Relaxed point defects in MnIr8 (I4/mmm)

Each is one defect in a periodic cell, named by the atoms that it adds and removes. Nearby atoms may have rearranged, and its site needn't be the most stable one. Unless it was free, the lattice is the bulk crystal's, which may come from another functional.

One Mn vacancy (Ir64Mn7, net moment 9 μB), relaxed in r2SCAN:
71
Lattice="-8.1336 0 7.6627 0 8.1336 7.6627 -16.2672 16.2672 15.3254" pbc="T T T"
Ir -1.343 1.343 1.896
Ir -2.704 2.704 3.811
Mn -4.067 4.067 5.745
Ir -8.134 2.675 7.663
Ir -5.432 2.701 7.663
Ir -8.134 5.403 7.663
Ir -5.417 5.417 7.663
Ir -2.701 5.432 7.663
Mn -8.134 8.134 7.663
Ir -5.403 8.134 7.663
Ir -2.675 8.134 7.663
Ir -9.497 4.067 9.582
Ir -6.77 4.067 9.582
Ir -9.483 6.784 9.575
Ir -6.784 6.784 9.575
Ir -4.067 6.77 9.582
Ir -9.483 9.483 9.575
Ir -6.784 9.483 9.575
Ir -4.067 9.497 9.582
Ir -10.837 5.43 11.514
Ir -8.134 5.432 11.494
Ir -10.835 8.134 11.494
Mn -8.134 8.134 11.501
Ir -5.432 8.134 11.494
Ir -10.837 10.837 11.514
Ir -8.134 10.835 11.494
Ir -5.43 10.837 11.514
Ir -12.2 6.77 13.406
Ir -9.477 6.791 13.429
Ir -12.2 9.497 13.406
Ir -9.477 9.477 13.429
Ir -6.791 9.477 13.429
Mn -12.2 12.2 13.408
Ir -9.497 12.2 13.406
Ir -6.77 12.2 13.406
Ir -13.551 10.85 15.325
Ir -10.835 10.835 15.325
Ir -16.267 10.864 15.325
Ir -16.267 13.592 15.325
Ir -13.566 13.566 15.325
Ir -10.85 13.551 15.325
Ir -13.592 16.267 15.325
Ir -10.864 16.267 15.325
Ir -17.631 12.2 17.245
Ir -14.904 12.2 17.245
Mn -12.2 12.2 17.243
Ir -17.61 14.924 17.221
Ir -14.924 14.924 17.221
Ir -12.2 14.904 17.245
Ir -14.924 17.61 17.221
Ir -12.2 17.631 17.245
Ir -18.971 13.564 19.136
Ir -13.564 13.564 19.136
Mn -16.267 16.267 19.15
Ir -13.564 18.971 19.136
Ir -16.267 13.565 19.156
Ir -18.969 16.267 19.156
Ir -13.565 16.267 19.156
Ir -16.267 18.969 19.156
Ir -20.334 14.904 21.069
Ir -17.617 14.918 21.076
Ir -14.918 14.918 21.076
Ir -20.334 17.631 21.069
Ir -17.617 17.617 21.076
Ir -14.918 17.617 21.076
Ir -17.631 20.334 21.069
Ir -14.904 20.334 21.069
Ir -18.983 18.983 22.988
Mn -20.334 20.334 24.906
Ir -21.697 21.697 26.84
Ir -23.058 23.058 28.755
